Relaxed structures: IrPt on amorphous HfSiO4

The learned potential PET-MAD made the oxide and the electrode by melting and quenching. DFT then relaxed the atoms toward forces of 0.1 eV/Å.

A periodic stack of oxide and electrode (Hf19Ir42O76Pt41Si19), relaxed in r2SCAN:
197
Lattice="10.5 0 0 0 10.5 0 0 0 27.9222" pbc="T T T"
O 3.764 0.621 0.147
O 1.627 9.356 0.148
Hf 8.252 5.864 0.163
O 10.019 2.475 0.427
O 4.401 8.055 0.41
Si 5.645 3.571 1.143
O 6.809 4.716 1.131
O 9.456 10.105 1.107
O 4.156 4.312 1.155
Hf 0.753 6.337 1.433
O 2.84 6.28 1.675
O 9.552 5.309 1.783
Si 1.675 9.452 1.773
O 7.758 7.23 1.865
Hf 9.906 1.382 1.974
Si 4.582 8.486 2.047
O 1.469 4.224 2.14
Hf 7.756 9.252 2.116
O 0.635 8.264 2.247
O 5.821 9.513 2.195
Si 3.005 4.758 2.268
O 3.155 9.194 2.336
O 1.202 0.396 2.422
O 5.885 2.733 2.494
O 7.995 1.123 2.77
O 4.931 7.163 2.894
Hf 7.576 5.693 3.286
Si 7.142 2.355 3.468
O 8.161 3.668 3.492
O 0.914 6.22 3.516
O 0.066 2.286 3.678
O 3.598 4.446 3.72
Hf 10.462 4.413 3.75
O 8.82 8.873 3.75
Hf 10.37 7.825 4.301
O 9.174 6.012 4.411
Hf 1.509 1.045 4.528
O 1.351 9.428 4.608
O 6.367 5.841 4.734
O 4.275 8.907 4.818
O 6.468 2.047 4.917
Hf 4.727 6.949 4.919
O 3.301 1.48 5.014
O 1.365 4.021 5.135
Si 2.876 4.592 5.228
O 3.005 6.169 5.487
O 3.883 3.801 6.215
Hf 4.849 2.005 6.271
O 0.093 8.255 6.342
Si 1.232 9.419 6.283
O 0.781 0.498 6.362
Si 4.224 9.164 6.411
Pt 7.906 2.408 6.591
O 4.998 0.032 6.757
O 5.01 7.787 6.83
O 2.67 9.158 6.952
Pt 7.729 5.668 8.308
Pt 9.474 8.057 8.288
Pt 3.99 4.413 8.446
Ir 9.286 3.452 8.456
Pt 0.524 1.226 8.604
Pt 6.497 3.357 8.585
Pt 5.376 6.794 8.682
Pt 5.644 0.73 8.762
Ir 8.334 1.041 8.79
Ir 1.329 3.792 8.805
Pt 3.283 1.902 8.974
Ir 10.197 5.779 9.091
Pt 7.217 9.1 9.174
Pt 2.237 10.249 10.139
Pt 2.389 5.643 10.182
Pt 0.897 7.951 10.227
Pt 3.561 7.985 10.186
Ir 5.44 4.93 10.511
Ir 9.733 10.094 10.488
Ir 8.783 7.637 10.749
Ir 5.197 2.282 10.812
Pt 8.107 4.989 10.85
Pt 1.385 2.102 10.851
Pt 8.959 2.443 10.899
Ir 7.239 0.452 11.027
Ir 0.213 4.394 11.128
Pt 6.123 7.622 11.063
Pt 4.763 10.117 11.226
Pt 3.654 3.914 12.144
Pt 4.076 6.54 12.385
Ir 6.442 3.721 12.614
Pt 1.255 6.236 12.561
Pt 0.436 0.654 12.716
Pt 10.401 8.488 12.736
Pt 2.596 8.905 12.691
Pt 3.173 1.225 12.786
Pt 7.775 9.106 12.847
Pt 7.831 6.46 13.043
Ir 5.885 1.202 13.143
Ir 8.463 1.281 13.192
Ir 8.997 3.92 13.161
Pt 1.274 3.205 13.258
Pt 5.114 8.844 13.606
Ir 2.879 5.305 14.405
Pt 5.659 5.477 14.415
Ir 4.549 3.052 14.516
Ir 0.218 5.192 14.851
Ir 1.633 7.565 14.863
Pt 9.635 10.096 14.884
Pt 1.824 10.355 14.875
Ir 9.473 7.456 15.018
Ir 4.362 0.453 15.131
Pt 10.014 2.418 15.12
Ir 7.223 2.594 15.122
Ir 6.953 10.409 15.148
Ir 6.863 7.665 15.323
Ir 8.089 5.255 15.431
Ir 4.165 7.297 15.655
Pt 2.103 3.169 15.751
Ir 4.236 4.763 16.544
Ir 5.396 9.27 16.798
Ir 8.611 0.956 16.885
Ir 5.162 2.431 16.95
Ir 2.702 8.984 17.041
Ir 0.444 7.676 17.11
Ir 2.713 1.07 17.229
Ir 8.799 3.512 17.202
Ir 8.502 8.745 17.153
Ir 0.471 10.227 17.211
Ir 0.561 4.954 17.362
Ir 6.597 4.523 17.645
Ir 0.472 2.271 17.707
Ir 2.657 6.441 17.678
Pt 8.807 6.111 17.81
Ir 6.458 7.095 17.892
Pt 2.696 3.665 18.357
Ir 4.736 0.475 18.502
Pt 6.988 1.851 18.641
Ir 4.594 5.533 18.985
Pt 4.343 8.271 18.984
Pt 6.807 9.537 19.027
Pt 9.278 0.044 19.158
O 5.469 5.834 20.833
O 9.945 9.394 20.92
O 8.193 7.232 21.21
O 2.072 1.109 21.419
Hf 0.205 0.636 21.649
Hf 3.965 4.721 21.608
Si 9.484 8.052 21.714
O 0.264 7.083 21.833
O 4.067 2.798 21.87
O 7.796 4.194 21.948
O 9.529 2.134 21.969
O 2.254 5.48 22.023
Hf 6.983 5.936 22.118
Si 3.245 1.526 22.449
O 10.342 4.536 22.531
Si 9.1 3.527 22.623
Si 0.819 5.81 22.653
O 4.239 0.291 22.787
O 9.14 8.61 23.217
O 5.184 5.414 23.282
O 6.501 8.856 23.425
O 0.449 0.048 23.524
O 6.898 1.268 23.949
O 2.556 1.916 23.882
O 7.644 6.559 23.941
Si 7.824 8.146 23.997
O 8.667 3.26 24.205
O 0.913 6.156 24.237
Hf 5.527 10.413 24.164
O 3.343 4.229 24.445
Si 4.879 4.716 24.741
Si 7.288 2.558 24.83
O 6.019 3.569 24.903
Si 0.757 10.211 25.043
Si 2.462 3.002 25.065
O 0.923 3.262 25.408
O 2.313 10.219 25.453
O 0.243 8.696 25.553
O 7.999 8.705 25.575
O 4.847 0.853 25.824
Hf 0.86 6.816 26.024
O 5.369 8.925 25.988
O 10.271 0.517 26.13
O 4.743 5.503 26.148
O 7.889 2.185 26.274
O 2.739 7.554 26.282
Hf 9.749 2.912 26.438
O 3.192 2.713 26.501
Si 6.737 8.411 26.673
O 9.274 4.819 26.772
Hf 3.452 9.534 26.899
Si 4.359 1.748 27.076
O 6.88 6.876 27.071
Hf 9.518 9.371 27.16
O 1.636 5.677 27.518
Hf 3.63 6.283 27.569
O 9.933 7.333 27.675
O 5.537 2.626 27.773
O 7.49 9.3 27.829

A periodic stack of oxide and electrode (Hf19Ir42O76Pt41Si19), relaxed in r2SCAN:
197
Lattice="10.5 0 0 0 10.5 0 0 0 26.8589" pbc="T T T"
O 6.6 5.43 0.03
O 4.756 3.591 0.078
Si 6.384 3.836 0.186
O 2.533 5.402 0.187
O 6.239 8.111 0.23
Si 3.153 3.856 0.298
O 2.633 8.217 0.317
Si 2.248 9.801 0.318
Si 9.824 10.473 0.74
O 5.901 0.341 0.835
O 8.797 9.255 0.874
Si 2.922 6.767 1.034
O 4.509 6.539 1.189
O 9.922 6.664 1.152
O 0.858 9.98 1.231
O 3.186 0.22 1.34
O 7.172 3.331 1.502
O 10.338 3.869 1.612
O 2.887 3.363 1.81
Hf 7.017 9.1 1.753
O 9.733 1.095 1.946
Si 4.715 0.364 1.954
O 2.099 6.696 2.425
Hf 8.829 2.909 2.459
Hf 0.059 5.562 2.611
O 4.917 9.46 2.829
O 4.825 1.569 2.997
O 7.142 7.612 3.031
Hf 1.035 0.797 3.111
O 7.545 10.49 3.125
Si 2.743 3.522 3.387
O 9.009 4.614 3.692
O 1.621 4.588 3.763
O 2.461 2.018 3.955
O 10.334 1.952 4.24
O 7.723 2.403 4.17
O 4.097 3.895 4.215
O 4.467 6.844 4.37
O 0.972 9.978 4.386
Si 7.433 0.797 4.48
Hf 2.453 6.466 4.548
O 0.377 6.681 4.46
Si 7.291 7.444 4.609
Hf 4.56 9.021 4.791
Hf 4.513 1.885 4.95
O 6.928 5.898 5.022
O 8.739 7.907 5.095
O 5.975 0.55 5.154
O 2.706 8.308 5.286
Hf 8.079 4.189 5.442
O 3.491 0.171 5.514
O 6.318 8.431 5.476
O 8.581 0.434 5.559
Hf 4.997 5.277 5.649
Si 9.805 1.488 5.72
O 6.055 3.469 5.657
Si 9.967 7.107 5.746
O 3.054 5.443 6.123
O 9.31 2.883 6.404
O 9.352 5.713 6.372
Hf 1.642 9.677 6.355
O 0.359 8.107 6.648
O 0.325 0.731 6.723
Pt 6.117 8.343 7.687
Pt 6.035 3.067 7.826
Pt 6.04 5.678 8.123
Pt 3.624 4.481 8.262
Pt 3.851 9.74 8.264
Pt 6.393 0.459 8.441
Pt 3.727 1.81 8.383
Pt 8.646 5.749 8.402
Pt 8.657 2.868 8.477
Pt 3.779 7.093 8.577
Ir 9.668 0.358 8.698
Pt 1.472 8.378 8.991
Pt 8.332 8.622 9.194
Pt 1.579 3.065 9.315
Ir 1.679 0.434 9.611
Ir 1.848 5.725 9.757
Pt 5.966 7.594 10.098
Ir 5.583 2.428 10.161
Ir 10.058 4.45 10.264
Ir 10.089 7.064 10.27
Ir 7.843 0.313 10.626
Ir 3.481 8.79 10.616
Ir 10.25 1.817 10.749
Ir 3.572 3.991 10.788
Pt 7.758 5.729 10.797
Ir 7.913 2.978 10.901
Ir 10.209 9.661 10.943
Ir 3.646 1.144 11.163
Pt 5.776 9.553 11.786
Ir 1.772 7.166 11.903
Ir 5.918 4.218 12.052
Ir 1.469 4.549 12.182
Ir 1.9 9.83 12.296
Pt 8.293 8.396 12.355
Pt 6.269 1.546 12.551
Pt 1.493 1.883 12.646
Pt 6.087 6.815 12.638
Ir 9.722 3.493 12.714
Pt 9.941 6.138 12.724
Pt 8.887 1.026 12.964
Pt 3.68 5.586 12.991
Ir 3.886 2.898 13.216
Ir 3.804 8.19 13.212
Ir 4.136 0.266 13.557
Pt 0.192 8.492 13.745
Pt 7.873 5.016 13.824
Ir 6.016 9.134 14.409
Pt 5.986 3.477 14.664
Pt 0.949 3.599 14.718
Ir 8.603 9.673 14.701
Ir 0.246 0.778 14.812
Ir 2.303 9.504 14.921
Ir 7.681 7.278 15.01
Ir 8.861 2.817 15.09
Ir 6.71 1.033 15.235
Ir 2.732 1.603 15.25
Pt 5.047 6.664 15.165
Pt 10.259 6.353 15.29
Pt 3.433 4.374 15.447
Ir 2.433 6.939 15.386
Ir 4.549 10.345 16.116
Ir 7.006 5.199 16.517
Ir 9.012 0.74 16.717
Ir 4.78 2.397 16.658
Ir 7.086 9.314 16.757
Ir 1.181 4.828 16.979
Ir 9.299 4.325 17.117
Pt 1.024 10.136 17.174
Ir 7.306 2.652 17.266
Pt 0.66 2.272 17.353
Pt 8.675 6.972 17.421
Ir 3.189 8.563 17.422
Pt 0.799 7.444 17.514
Ir 3.232 6.073 17.762
Pt 5.593 7.185 17.752
Pt 3.156 0.823 18.122
Ir 5.285 4.538 18.119
Pt 9.445 9.26 18.341
Pt 2.923 3.466 18.358
Pt 5.211 9.741 18.676
Pt 7.476 0.546 18.858
Ir 5.337 2.216 19.125
Pt 7.27 8.319 19.474
Hf 0.012 2.904 19.872
O 9.288 4.409 20.141
O 9.392 1.437 20.492
O 8.576 6.93 20.646
O 6.666 5.044 20.802
Si 8.222 5.285 20.947
O 5.61 2.474 21.14
O 1.328 2.898 21.282
O 7.207 0.519 21.662
Si 8.619 1.33 21.937
Si 5.809 1.212 22.182
Hf 5.287 4.491 22.214
Si 9.128 7.164 22.205
O 4.499 0.268 22.267
O 8.374 2.852 22.441
O 0.198 7.319 22.373
O 3.668 3.408 22.512
O 8.706 5.562 22.556
Si 2.125 3.096 22.692
O 4.408 6.209 22.743
O 8.293 8.356 22.855
O 9.461 0.526 23.027
O 1.365 9.832 23.302
O 1.459 4.349 23.476
O 2.015 1.716 23.607
O 6.151 1.747 23.683
O 6.416 4.542 23.743
O 5.848 8.258 23.658
Hf 3.244 10.474 23.779
Si 4.597 7.28 23.918
Hf 1.195 7.943 23.943
O 3.282 8.28 23.95
Hf 8.17 3.796 24.209
Si 7.358 8.498 24.192
Hf 0.24 0.734 24.47
O 10.074 2.734 24.622
O 7.388 9.957 24.888
O 0.847 6.36 25.227
O 7.837 7.326 25.171
O 10.322 8.666 25.166
O 4.49 0.258 25.275
Hf 0.742 4.27 25.259
O 9.252 5.019 25.442
O 4.741 6.62 25.406
Hf 6.254 0.897 25.5
O 1.969 10.389 25.729
O 7.07 2.903 25.863
O 2.174 3.117 26.141
Hf 9.566 6.998 26.086
O 9.755 0.718 26.223
Si 5.575 6.698 26.799

A periodic stack of oxide and electrode (Hf19Ir42O76Pt41Si19), relaxed in r2SCAN:
197
Lattice="10.5 0 0 0 10.5 0 0 0 26.8035" pbc="T T T"
Hf 5.408 3.07 0.022
Si 1.57 7.175 0.024
O 8.721 0.596 0.254
O 5.297 6.507 0.303
O 5.556 9.039 0.375
Si 4.643 10.354 0.551
O 3.855 4.36 0.936
O 1.576 8.558 0.886
O 8.745 5.985 1.236
Si 5.349 7.732 1.343
O 10.456 3.697 1.376
O 1.826 6.146 1.384
Hf 1.93 0.225 1.506
O 2.497 2.078 1.543
O 6.407 3.896 1.621
Hf 1.869 3.922 1.719
Si 9.043 0.695 1.877
O 4.163 0.117 2.047
O 0.123 0.514 2.18
O 4.004 7.991 2.188
O 6.579 7.579 2.309
O 8.49 2.101 2.443
Hf 8.79 4.057 2.372
Hf 8.462 7.931 2.401
O 8.345 9.85 2.451
Hf 2.068 7.559 2.873
Si 5.805 4.214 3.134
O 0.048 7.682 3.148
O 4.938 5.585 3.24
O 2.209 9.57 3.445
O 2.095 3.985 3.641
O 4.989 2.944 3.661
O 9.887 4.771 3.858
Hf 4.477 9.594 3.911
O 7.198 4.441 3.978
O 5.838 0.355 4.313
O 2.928 6.711 4.438
O 8.429 7.638 4.398
Si 4.554 6.451 4.606
O 5.147 7.946 4.731
Si 9.979 7.88 4.711
O 1.012 1.881 4.869
Si 1.902 3.26 5.068
O 10.473 9.297 5.213
Hf 1.498 0.059 5.33
Hf 4.92 1.829 5.285
O 3.514 0.17 5.35
Si 10.18 5.111 5.405
O 0.198 6.689 5.59
O 3.255 2.889 5.827
O 5.204 5.568 5.801
O 0.941 4.247 5.982
Hf 6.913 4.619 6.131
O 6.472 2.703 6.171
O 8.843 4.995 6.251
Pt 10.456 1.752 7.425
Pt 1.411 7.229 7.501
Pt 8.8 10.161 7.743
Pt 7.771 2.109 7.795
Pt 1.271 9.952 7.992
Pt 6.109 10.426 8.216
Pt 7.305 8.052 8.474
Ir 1.559 3.893 8.668
Pt 6.963 4.489 8.839
Pt 9.474 3.916 9.107
Pt 4.703 8.21 9.067
Ir 10.007 8.291 9.086
Ir 3.651 0.079 9.168
Pt 3.217 5.853 9.345
Ir 1.522 1.529 9.424
Ir 0.585 6.037 9.673
Ir 9.331 1.353 9.767
Pt 6.142 2.185 9.824
Ir 2.102 8.272 9.755
Pt 8.448 6.288 10.009
Pt 3.67 2.858 10.059
Ir 8.197 9.466 10.489
Pt 5.328 5.072 10.694
Ir 5.652 10.091 10.827
Ir 0.401 9.958 10.916
Ir 6.496 7.562 11.125
Ir 1.903 4.37 11.183
Pt 3.955 7.335 11.503
Pt 2.732 0.603 11.551
Ir 9.879 4.783 11.641
Ir 7.651 1.109 11.712
Pt 0.238 2.343 11.781
Pt 7.369 3.798 11.877
Pt 10.347 7.511 11.851
Ir 5.191 1.793 12.212
Ir 3.93 3.976 12.714
Ir 2.142 8.772 12.704
Ir 8.153 6.384 12.779
Pt 8.892 9.584 12.995
Ir 2.298 6.167 13.114
Ir 5.635 5.912 13.168
Ir 4.563 9.985 13.2
Ir 0.743 0.334 13.426
Ir 8.814 2.304 13.618
Pt 1.511 3.748 13.77
Pt 6.593 8.405 13.816
Ir 3.2 1.641 13.927
Ir 10.435 5.923 14.002
Ir 6.926 0.523 14.271
Ir 4.093 7.683 14.331
Ir 7.504 4.496 14.433
Pt 5.498 2.8 14.623
Ir 0.203 8.524 14.671
Pt 3.857 4.954 15.125
Pt 2.578 9.838 15.23
Ir 9.399 0.258 15.314
Pt 8.538 7.129 15.307
Pt 9.911 3.904 15.473
Pt 1.085 1.795 15.568
Pt 1.964 6.892 15.705
Ir 5.186 9.79 15.733
Ir 5.986 6.429 15.8
Pt 7.801 2.345 16.144
Ir 3.592 2.389 16.465
Ir 1.822 4.183 16.672
Ir 7.96 4.982 16.894
Ir 7.506 10.143 16.907
Ir 5.466 4.034 17.041
Ir 10.15 7.949 17.264
Pt 0.777 10.216 17.264
Pt 5.726 1.388 17.5
Ir 3.678 5.897 17.579
Ir 7.582 7.867 17.562
Ir 3.519 10.474 17.625
Pt 5.014 8.195 17.789
Pt 9.31 1.24 18.045
Pt 2.317 8.159 17.98
Ir 1.511 2.081 18.09
Pt 10.013 3.808 18.255
Pt 1.02 5.963 18.262
Pt 6.199 5.926 18.686
Pt 7.387 3.333 18.79
Pt 8.998 6.191 18.927
O 3.678 0.289 19.805
O 4.24 3.086 19.925
Si 3.222 1.84 20.01
O 1.589 2.046 20.19
O 2.752 8.475 20.376
O 7.014 2.522 20.819
O 1.593 6.047 21.24
Si 2.775 7.149 21.246
O 4.225 6.4 21.303
Hf 5.277 3.078 21.599
O 3.479 1.655 21.786
Hf 3.461 9.891 21.756
O 9.774 1.771 21.853
Hf 1.13 1.79 22.128
O 5.318 9.207 22.121
O 7.793 10.027 22.101
Hf 7.928 1.472 22.27
O 6.257 5.073 22.399
Si 0.982 5.328 22.56
O 1.576 10.406 22.631
O 1.383 3.766 22.69
O 9.939 5.681 22.698
Si 4.811 5.757 22.669
O 2.667 7.924 22.725
O 4.022 4.305 22.813
Si 6.775 8.982 22.806
O 7.349 7.478 22.9
O 5.869 1.701 22.987
Hf 8.089 5.665 23.343
O 8.142 3.547 23.505
O 1.922 5.775 23.871
O 4.425 6.7 23.948
O 3.681 10.216 23.892
Si 2.825 7.136 24.21
O 1.502 1.924 24.307
O 8.07 1.21 24.442
Hf 2.906 3.613 24.393
O 6.674 9.535 24.415
Hf 5.24 0.628 24.522
O 10.246 9.769 24.754
Hf 1.716 10.228 24.794
Si 8.282 2.761 24.921
O 4.157 2.251 25.082
O 1.998 8.217 25.119
O 8.337 5.942 25.269
O 9.773 2.923 25.512
O 4.612 4.571 25.46
Hf 8.532 9.883 25.582
Si 0.75 2.384 25.787
O 7.11 3.211 25.914
O 2.902 6.408 26.034
O 1.741 3.644 26.094
O 0.168 6.637 26.228
O 0.978 0.93 26.446
O 3.268 10.341 26.485
Si 9.071 6.609 26.554
O 5.613 1.004 26.679
Si 4.133 5.536 26.665
O 8.609 8.178 26.787

A periodic stack of oxide and electrode (Hf19Ir42O76Pt41Si19), relaxed in r2SCAN:
197
Lattice="10.5 0 0 0 10.5 0 0 0 27.5896" pbc="T T T"
Si 8.201 9.289 0.086
O 1.48 3.219 0.309
O 7.944 0.383 0.428
Hf 7.244 4.441 0.511
O 1.792 8.105 0.74
O 0.804 0.498 0.93
O 3.743 2.001 0.973
Hf 10.362 4.554 1.024
O 5.066 7.684 0.96
O 8.421 8.377 1.366
O 6.953 2.67 1.642
Si 7.323 1.099 1.722
Hf 1.786 1.928 1.832
O 5.276 4.705 1.763
O 8.521 5.311 1.801
Hf 4.543 9.548 1.778
O 5.833 0.558 2.097
O 0.311 6.395 2.16
Si 1.542 7.466 2.199
O 0.101 3.011 2.494
O 2.909 10.314 2.572
Hf 4.95 2.814 2.685
O 2.948 6.926 2.778
Hf 4.948 6.426 2.865
Hf 8.817 7.009 2.853
O 8.351 0.802 2.972
O 0.903 8.72 3.128
O 2.976 3.093 3.204
O 6.869 6.714 3.441
O 5.233 8.632 3.363
Si 1.848 9.904 3.759
O 1.311 0.981 3.95
O 8.376 8.743 4.024
O 5.732 3.9 4.157
Hf 9.916 2.279 4.287
Si 8.335 10.317 4.319
O 4.588 1.554 4.42
O 9.305 6.084 4.554
O 8.193 3.048 4.732
O 4.738 6.757 4.967
Hf 6.445 8.166 4.972
O 6.879 10.345 5.047
O 9.512 0.491 5.15
O 2.518 9.311 5.079
Hf 2.756 2.372 5.157
Si 6.801 3.635 5.331
O 0.748 3.207 5.418
Si 8.516 5.954 5.942
O 7.148 5.056 5.994
O 1.811 6.49 6.026
Hf 3.34 7.742 6.001
Hf 5.316 0.679 6.129
O 5.068 9.052 6.283
O 6.173 2.6 6.447
O 2.992 3.886 6.381
O 7.865 7.4 6.368
O 3.387 1.108 6.615
Hf 1.146 4.814 6.715
O 9.59 5.192 6.894
Pt 8.586 10.223 7.99
Pt 2.208 9.668 8.447
Pt 3.375 4.012 8.502
Ir 5.928 3.041 8.629
Pt 5.861 5.739 8.569
Pt 5.559 8.495 8.588
Ir 3.899 1.26 8.66
Pt 3.376 6.998 8.708
Pt 8.072 7.554 8.673
Ir 6.367 0.483 8.849
Pt 8.608 2.188 8.794
Pt 8.547 4.815 8.879
Ir 0.447 1.04 9.115
Pt 0.642 3.836 9.206
Pt 0.166 6.551 9.233
Ir 10.131 9.06 9.529
Ir 2.336 2.196 10.497
Ir 1.766 8.113 10.514
Ir 2.263 5.506 10.553
Pt 4.803 4.302 10.694
Ir 5.084 6.993 10.739
Ir 5.181 1.695 10.861
Pt 7.457 3.421 10.939
Pt 3.337 10.162 10.855
Ir 7.556 6.086 10.963
Ir 5.815 9.55 10.995
Pt 8.013 0.767 11.095
Ir 8.202 8.599 11.094
Pt 10.222 2.49 11.301
Pt 0.675 10.421 11.444
Pt 10.06 5.411 11.552
Pt 1.737 3.891 12.556
Ir 3.808 5.608 12.732
Ir 1.567 6.989 12.71
Ir 3.931 8.227 12.659
Ir 4.219 2.995 12.959
Pt 6.372 4.751 12.975
Pt 6.574 7.452 12.992
Pt 4.587 0.283 13.107
Pt 2.078 1.264 13.248
Ir 6.805 2.026 13.249
Ir 8.831 3.687 13.213
Pt 9.343 7.61 13.189
Ir 7.262 9.967 13.251
Ir 9.565 0.947 13.379
Pt 0.825 9.346 13.781
Ir 0.086 5.422 14.121
Pt 0.409 2.888 14.802
Pt 8.018 5.827 14.877
Ir 2.661 7.785 14.964
Ir 5.199 8.648 14.954
Pt 2.554 5.175 15.103
Pt 5.109 5.955 15.098
Pt 5.558 3.299 15.226
Ir 2.964 10.38 15.298
Pt 2.988 2.581 15.422
Pt 7.861 8.477 15.427
Pt 5.515 0.679 15.526
Pt 8.164 0.681 15.568
Ir 8.41 3.333 15.725
Ir 10.484 7.612 15.664
Pt 0.298 0.394 15.834
Ir 10.258 4.981 16.594
Ir 6.707 4.933 16.97
Ir 6.012 7.457 17.133
Ir 3.465 6.835 17.227
Ir 1.701 8.947 17.179
Ir 0.307 2.571 17.404
Ir 8.561 6.72 17.43
Ir 4.302 9.368 17.385
Ir 6.662 2.341 17.454
Ir 9.449 9.133 17.54
Ir 2.446 0.941 17.551
Ir 6.835 9.928 17.583
Pt 4.423 3.917 17.679
Ir 1.964 4.652 17.663
Ir 0.653 6.84 18.053
Pt 8.737 1.068 18.367
Ir 4.748 1.208 18.36
Pt 8.602 3.819 18.38
Pt 0.561 0.029 18.978
Pt 2.658 2.709 19.337
Pt 0.087 2.376 19.942
O 0.146 5.385 20.507
O 2.794 4.389 20.868
O 6.958 9.848 20.939
O 8.312 4.347 20.977
O 8.256 7.017 20.967
Si 9.176 5.714 21.221
Si 1.46 5.088 21.492
Hf 4.148 2.906 21.639
O 5.787 3.888 21.576
O 5.039 1.119 21.736
O 7.563 1.925 21.728
Si 6.587 0.618 21.875
Si 7.318 3.508 21.958
O 1.784 6.562 22.061
Hf 7.356 8.344 22.207
O 1.037 4.026 22.66
O 9.596 5.772 22.768
O 5.783 7.597 23.162
O 2.147 8.913 23.231
O 1.895 1.621 23.308
O 7.029 10.343 23.307
O 7.662 3.958 23.481
Si 1.946 7.34 23.472
O 3.51 3.536 23.572
O 8.786 8.151 23.559
Si 1.876 3.177 23.751
Si 9.52 6.787 24.011
O 5.731 2.025 24.143
O 3.33 6.7 24.081
Hf 2.677 0.022 24.248
Si 4.92 6.851 24.312
O 5.663 5.348 24.385
O 0.597 7.046 24.407
O 4.553 9.99 24.577
Si 7.263 4.879 24.744
Hf 6.13 0.374 25.041
O 8.429 5.985 25
O 1.323 3.575 25.206
Hf 4.799 3.337 25.334
O 1.636 10.014 25.737
O 3.344 1.711 25.809
O 5.04 7.439 25.812
O 6.759 3.973 26.013
O 3.477 4.387 26.437
Si 1.877 4.21 26.616
O 5.614 1.702 26.701
O 9.454 9.2 26.692
O 6.79 8.935 26.868
O 0.943 5.426 27.123
Si 4.111 1.22 27.168
Si 5.919 7.521 27.152
Hf 0.799 9.481 27.34
O 6.864 6.27 27.363
O 8.997 3.772 27.494
O 4.081 10.151 27.471
